Relaxed structures: Cm ScAl3N4(010) [wurtzite (11-20)] on P3221 SiO2(10-10)

1 cell of ScAl3N4(010) on 2 of SiO2(10-10), with [001] along [0001]; the film is strained by −3.6% and −3.7% in the plane and +3.5% along its normal. The learned potential PET-MAD placed the film on the substrate, for up to three pairs of terminations. DFT then relaxed up to 6 Å on each side of the interface, with the rest of the substrate held and the rest of the film rigid, and the same atoms of each slab alone.

The interface (36 Al, 48 N, 60 O, 12 Sc and 30 Si atoms), relaxed in r2SCAN+rVV10:
186
Lattice="0 5.3827 0 -9.748 0 0 0 0 53.76" pbc="T T F"
O -8.764 3.945 6.922
O -3.89 3.945 6.922
O -6.995 0.761 7.16
O -2.122 0.761 7.16
Si -8.28 5.165 7.711
Si -3.406 5.165 7.711
Si -5.91 1.584 7.929
Si -1.036 1.584 7.929
O -9.342 1.032 8.018
O -4.468 1.032 8.018
O -6.19 2.802 8.873
O -1.316 2.802 8.873
O -7.778 4.863 9.276
O -2.904 4.863 9.276
Si -7.112 3.586 9.971
Si -2.238 3.586 9.971
O -8.122 2.469 10.546
O -3.248 2.469 10.546
O -6.176 4.16 11.157
O -1.302 4.16 11.157
O -5.216 1.18 11.68
O -0.342 1.18 11.68
Si -8.619 1.802 11.925
Si -3.745 1.802 11.925
Si -6.179 0 12.226
Si -1.305 0 12.226
O -7.656 0.604 12.452
O -2.782 0.604 12.452
O -8.641 2.984 13.02
O -3.767 2.984 13.02
O -5.636 4.779 13.618
O -0.762 4.779 13.618
Si -9.575 3.588 14.187
Si -4.701 3.588 14.187
O -5.636 2.398 14.755
O -0.762 2.398 14.755
O -8.641 4.193 15.353
O -3.767 4.193 15.353
O -7.656 1.19 15.921
O -2.782 1.19 15.921
Si -6.179 1.794 16.147
Si -1.305 1.794 16.147
Si -8.616 0 16.447
Si -3.742 0 16.447
O -5.219 0.604 16.673
O -0.345 0.604 16.673
O -6.204 2.984 17.241
O -1.33 2.984 17.241
O -8.073 4.779 17.839
O -3.199 4.779 17.839
Si -7.138 3.588 18.408
Si -2.264 3.588 18.408
O -8.073 2.398 18.976
O -3.199 2.398 18.976
O -6.204 4.193 19.574
O -1.33 4.193 19.574
O -5.219 1.19 20.142
O -0.345 1.19 20.142
Si -8.616 1.794 20.368
Si -3.742 1.794 20.368
Si -6.179 0 20.668
Si -1.305 0 20.668
O -7.656 0.604 20.894
O -2.782 0.604 20.894
O -8.641 2.984 21.462
O -3.767 2.984 21.462
O -5.626 4.772 22.056
O -0.736 4.804 22.053
Si -4.689 3.589 22.632
Si -9.425 3.744 22.652
O -5.565 2.349 23.191
O -8.325 4.496 23.539
O -0.522 2.791 23.639
O -3.741 4.205 23.794
O -2.48 1.16 23.995
Si -3.444 0.091 24.738
Si -1.161 1.783 24.697
Si -5.906 1.882 24.707
O -7.307 1.105 24.771
Si -8.41 5.335 24.918
O -0.11 0.636 25.084
O -4.773 0.846 25.229
O -5.992 3.264 25.536
O -2.543 4.996 26.023
O -1.624 2.449 26.133
O -8.263 4.317 26.172
Si -6.951 3.545 26.83
Si -2.444 3.631 26.939
O -3.919 3.181 27.303
O -7.306 2.134 27.471
N -6.429 4.514 28.112
Sc -2.116 0.858 28.199
N -1.666 4.021 28.399
Al -7.338 0.731 28.501
Al -4.615 4.284 28.532
N -9.151 0.534 28.683
N -3.936 0.531 28.766
Al -9.674 4.257 28.829
Sc -6.974 3.332 29.926
N -1.662 1.622 30.016
N -6.624 1.334 30.141
Al -2.39 3.289 30.116
Al -4.729 1.404 30.156
Al -9.576 1.495 30.185
N -9.04 3.283 30.212
N -4.302 3.282 30.152
Sc -2.233 0.639 31.689
N -1.781 4.024 31.736
N -6.585 4.224 31.678
N -9.129 0.586 31.817
Al -7.198 0.575 31.762
N -4.279 0.624 31.833
Al -9.631 4.13 31.819
Al -4.732 4.19 31.788
N -6.684 1.316 33.42
Al -4.798 1.436 33.435
Al -9.595 1.479 33.442
N -1.7 1.552 33.39
N -9.161 3.311 33.446
Sc -7.099 3.309 33.391
N -4.266 3.281 33.418
Al -2.338 3.268 33.404
N -9.126 0.576 35.072
Al -7.2 0.563 35.072
N -4.316 0.629 35.071
Sc -2.256 0.621 35.072
N -1.828 4.018 35.072
Al -9.684 4.124 35.071
N -6.552 4.24 35.072
Al -4.71 4.168 35.072
N -6.702 1.327 36.729
Al -4.81 1.433 36.728
Al -9.584 1.476 36.729
N -1.678 1.549 36.729
N -9.19 3.32 36.728
Sc -7.13 3.313 36.729
N -4.252 3.268 36.729
Al -2.326 3.255 36.729
N -9.126 0.576 38.386
Al -7.2 0.563 38.386
N -4.316 0.629 38.385
Sc -2.256 0.621 38.386
N -1.828 4.018 38.386
Al -9.684 4.124 38.385
N -6.552 4.24 38.386
Al -4.71 4.168 38.386
N -6.702 1.327 40.043
Al -4.81 1.433 40.042
Al -9.584 1.476 40.043
N -1.678 1.549 40.043
N -9.19 3.32 40.042
Sc -7.13 3.313 40.043
N -4.252 3.268 40.043
Al -2.326 3.255 40.043
N -9.126 0.576 41.7
Al -7.2 0.563 41.7
N -4.316 0.629 41.699
Sc -2.256 0.621 41.7
N -1.828 4.018 41.7
Al -9.684 4.124 41.699
N -6.552 4.24 41.7
Al -4.71 4.168 41.7
Al -4.796 1.441 43.309
Al -9.6 1.497 43.317
N -9.166 3.328 43.324
N -4.26 3.278 43.343
Al -2.326 3.251 43.347
N -6.688 1.327 43.354
N -1.705 1.528 43.404
Sc -7.108 3.327 43.388
N -4.252 0.61 44.929
N -9.146 0.618 44.973
Al -7.225 0.609 45.031
N -1.753 3.993 45
Al -9.604 4.152 44.997
Al -4.73 4.193 44.983
Sc -2.185 0.591 45.133
N -6.579 4.26 45.108
Al -4.917 1.611 46.299
Al -9.629 1.711 46.43
Al -2.411 3.095 46.466
N -4.218 3.264 46.538
N -6.673 1.43 46.615
N -9.004 3.377 46.551
N -1.624 1.538 46.849
Sc -7.056 3.42 46.875

The strained slab of Cm ScAl3N4(010) [wurtzite (11-20)] alone (36 Al, 48 N and 12 Sc atoms), relaxed in r2SCAN+rVV10:
96
Lattice="0 5.3827 0 -9.748 0 0 0 0 32" pbc="T T F"
Sc -2.178 0.75 6.67
N -6.485 4.244 6.69
N -9.077 0.58 7.024
N -4.11 0.69 7.028
N -1.79 4.145 6.958
Al -7.274 0.42 7.076
Al -4.742 4.409 7.123
Al -0.032 4.313 7.268
N -1.689 1.587 8.438
Sc -7.046 3.287 8.413
Al -2.349 3.306 8.526
N -6.621 1.31 8.56
Al -9.594 1.513 8.572
Al -4.727 1.47 8.572
N -9.107 3.311 8.64
N -4.267 3.318 8.589
Sc -2.216 0.632 10.136
N -6.576 4.231 10.139
N -9.141 0.594 10.224
Al -7.208 0.566 10.206
N -4.274 0.647 10.237
N -1.798 4.012 10.21
Al -4.724 4.206 10.232
Al -9.658 4.129 10.266
N -1.696 1.55 11.837
Sc -7.098 3.311 11.836
N -6.683 1.316 11.854
Al -4.795 1.44 11.864
Al -9.594 1.483 11.874
N -9.159 3.314 11.888
N -4.269 3.285 11.861
Al -2.341 3.264 11.853
N -9.125 0.58 13.512
Al -7.198 0.567 13.511
N -4.315 0.633 13.511
Sc -2.254 0.625 13.511
N -1.827 4.022 13.512
Al -9.682 4.128 13.511
N -6.55 4.245 13.511
Al -4.709 4.172 13.512
N -6.701 1.331 15.169
Al -4.808 1.437 15.168
Al -9.583 1.48 15.169
N -1.676 1.553 15.169
N -9.189 3.324 15.168
Sc -7.128 3.317 15.168
N -4.251 3.272 15.169
Al -2.325 3.259 15.169
N -9.125 0.58 16.826
Al -7.198 0.567 16.826
N -4.315 0.633 16.825
Sc -2.254 0.625 16.826
N -1.827 4.022 16.826
Al -9.682 4.128 16.825
N -6.55 4.245 16.826
Al -4.709 4.172 16.826
N -6.701 1.331 18.483
Al -4.808 1.437 18.482
Al -9.583 1.48 18.483
N -1.676 1.553 18.483
N -9.189 3.324 18.482
Sc -7.128 3.317 18.483
N -4.251 3.272 18.483
Al -2.325 3.259 18.483
N -9.125 0.58 20.14
Al -7.198 0.567 20.14
N -4.315 0.633 20.139
Sc -2.254 0.625 20.14
N -1.827 4.022 20.14
Al -9.682 4.128 20.139
N -6.55 4.245 20.14
Al -4.709 4.172 20.14
Al -4.795 1.445 21.749
N -6.687 1.331 21.794
Al -9.598 1.501 21.757
N -1.704 1.532 21.844
N -9.164 3.332 21.764
Sc -7.106 3.331 21.828
N -4.259 3.282 21.783
Al -2.325 3.255 21.787
N -9.145 0.622 23.413
N -4.251 0.614 23.369
N -1.752 3.997 23.44
Al -9.602 4.156 23.437
Al -4.729 4.197 23.423
Al -7.223 0.613 23.471
N -6.577 4.264 23.547
Sc -2.184 0.595 23.573
Al -4.915 1.615 24.739
Al -9.627 1.715 24.87
Al -2.409 3.099 24.906
N -4.217 3.268 24.978
N -9.002 3.381 24.991
N -6.672 1.434 25.055
N -1.622 1.542 25.289
Sc -7.055 3.424 25.315

The interface (36 Al, 48 N, 60 O, 12 Sc and 30 Si atoms), relaxed in r2SCAN+rVV10:
186
Lattice="0 5.3827 0 -9.748 0 0 0 0 53.76" pbc="T T F"
O -5.275 4.505 6.661
O -0.401 4.505 6.661
Si -4.905 3.753 7.912
Si -0.031 3.753 7.912
O -5.613 2.419 8.454
O -0.739 2.419 8.454
O -8.673 4.196 9.008
O -3.799 4.196 9.008
O -7.62 1.178 9.598
O -2.746 1.178 9.598
Si -6.153 1.794 9.844
Si -1.279 1.794 9.844
Si -8.588 5.38 10.119
Si -3.714 5.38 10.119
O -5.193 0.599 10.35
O -0.319 0.599 10.35
O -6.186 2.972 10.946
O -1.312 2.972 10.946
O -8.052 4.76 11.503
O -3.178 4.76 11.503
Si -7.129 3.579 12.106
Si -2.255 3.579 12.106
O -8.072 2.396 12.67
O -3.198 2.396 12.67
O -6.204 4.193 13.271
O -1.33 4.193 13.271
O -5.219 1.19 13.839
O -0.345 1.19 13.839
Si -8.616 1.794 14.065
Si -3.742 1.794 14.065
Si -6.179 0 14.365
Si -1.305 0 14.365
O -7.656 0.604 14.591
O -2.782 0.604 14.591
O -8.641 2.984 15.159
O -3.767 2.984 15.159
O -5.636 4.779 15.757
O -0.762 4.779 15.757
Si -9.575 3.588 16.326
Si -4.701 3.588 16.326
O -5.636 2.398 16.894
O -0.762 2.398 16.894
O -8.641 4.193 17.492
O -3.767 4.193 17.492
O -7.656 1.19 18.06
O -2.782 1.19 18.06
Si -6.179 1.794 18.286
Si -1.305 1.794 18.286
Si -8.616 0 18.586
Si -3.742 0 18.586
O -5.219 0.604 18.812
O -0.345 0.604 18.812
O -6.204 2.984 19.38
O -1.33 2.984 19.38
O -8.073 4.779 19.978
O -3.199 4.779 19.978
Si -7.138 3.588 20.547
Si -2.264 3.588 20.547
O -8.073 2.398 21.115
O -3.199 2.398 21.115
O -6.204 4.193 21.713
O -1.33 4.193 21.713
O -5.219 1.19 22.281
O -0.345 1.19 22.281
Si -8.616 1.794 22.507
Si -3.742 1.794 22.507
Si -6.181 0.004 22.797
Si -1.304 5.38 22.803
O -7.662 0.591 22.994
O -2.782 0.596 22.989
O -8.601 3.013 23.576
O -3.84 2.899 23.722
O -0.82 4.685 24.178
O -5.61 4.797 24.188
Si -9.688 3.433 24.695
Si -4.867 3.516 24.821
O -0.775 2.064 24.958
O -5.933 2.395 25.288
O -7.713 0.628 25.823
O -2.84 0.7 25.873
O -9.042 3.879 26.092
O -4.231 4.011 26.238
Si -1.535 1.596 26.3
Si -6.638 1.636 26.518
Si -8.665 5.24 26.889
Si -3.814 0.035 26.963
O -2.096 2.775 27.134
O -0.459 0.578 27.192
O -5.348 0.74 27.264
O -7.508 2.304 27.642
N -7.855 5 28.354
Sc -3.551 3.086 28.502
N -3.099 5.284 28.518
Al -8.409 3.241 28.834
Al -6.034 5.082 28.816
Al -1.217 5.121 28.832
N -5.427 3.435 29.007
N -0.421 3.542 29.069
Sc -8.46 0.549 30.223
N -2.975 2.349 30.249
Al -3.659 0.646 30.327
N -5.572 0.667 30.363
N -0.755 0.675 30.39
Al -6.062 2.509 30.444
Al -1.121 2.507 30.395
N -7.932 2.502 30.472
Sc -3.54 3.294 31.949
N -7.905 5.058 31.916
Al -8.553 3.338 32.026
Al -6.044 5.126 32.01
Al -1.242 5.205 32.03
N -3.136 5.301 31.976
N -5.587 3.313 32.09
N -0.732 3.362 32.077
Sc -8.431 0.613 33.628
Al -3.68 0.666 33.649
N -3.033 2.375 33.648
N -0.747 0.622 33.677
N -5.608 0.654 33.654
Al -6.133 2.5 33.683
Al -1.182 2.454 33.69
N -8.021 2.607 33.677
N -5.653 3.307 35.316
Sc -3.592 3.314 35.316
Al -8.537 3.372 35.316
N -0.715 3.36 35.316
N -7.888 5.078 35.316
Al -6.047 5.151 35.316
Al -1.272 5.194 35.316
N -3.165 5.3 35.316
Sc -8.466 0.623 36.973
N -0.779 0.615 36.973
N -5.589 0.668 36.973
Al -3.662 0.681 36.973
N -3.014 2.386 36.973
Al -6.146 2.503 36.973
Al -1.173 2.459 36.974
N -8.039 2.609 36.973
N -5.653 3.307 38.63
Sc -3.592 3.314 38.63
Al -8.537 3.372 38.63
N -0.715 3.36 38.63
N -7.888 5.078 38.63
Al -6.047 5.151 38.631
Al -1.272 5.194 38.63
N -3.165 5.3 38.63
Sc -8.466 0.623 40.287
N -0.779 0.615 40.287
N -5.589 0.668 40.288
Al -3.662 0.681 40.287
N -3.014 2.386 40.287
Al -6.146 2.503 40.287
Al -1.173 2.459 40.288
N -8.039 2.609 40.288
N -5.653 3.307 41.944
Sc -3.592 3.314 41.944
Al -8.537 3.372 41.944
N -0.715 3.36 41.945
N -7.888 5.078 41.944
Al -6.047 5.151 41.945
Al -1.272 5.194 41.944
N -3.165 5.3 41.945
Sc -8.444 0.609 43.633
N -0.754 0.608 43.569
N -5.597 0.658 43.588
Al -3.663 0.685 43.592
N -3.042 2.408 43.649
Al -1.188 2.439 43.562
Al -6.133 2.495 43.553
N -8.024 2.608 43.599
N -5.589 3.325 45.173
N -0.735 3.318 45.218
Al -6.067 5.125 45.228
Al -1.192 5.167 45.241
N -3.09 5.325 45.245
Al -8.561 3.327 45.276
Sc -3.522 3.344 45.378
N -7.915 5.058 45.352
Al -6.253 2.324 46.544
Al -3.748 0.841 46.711
Al -1.217 2.225 46.675
N -0.592 0.558 46.796
N -5.555 0.672 46.783
N -8.01 2.506 46.859
Sc -8.393 0.515 47.119
N -2.96 2.397 47.093
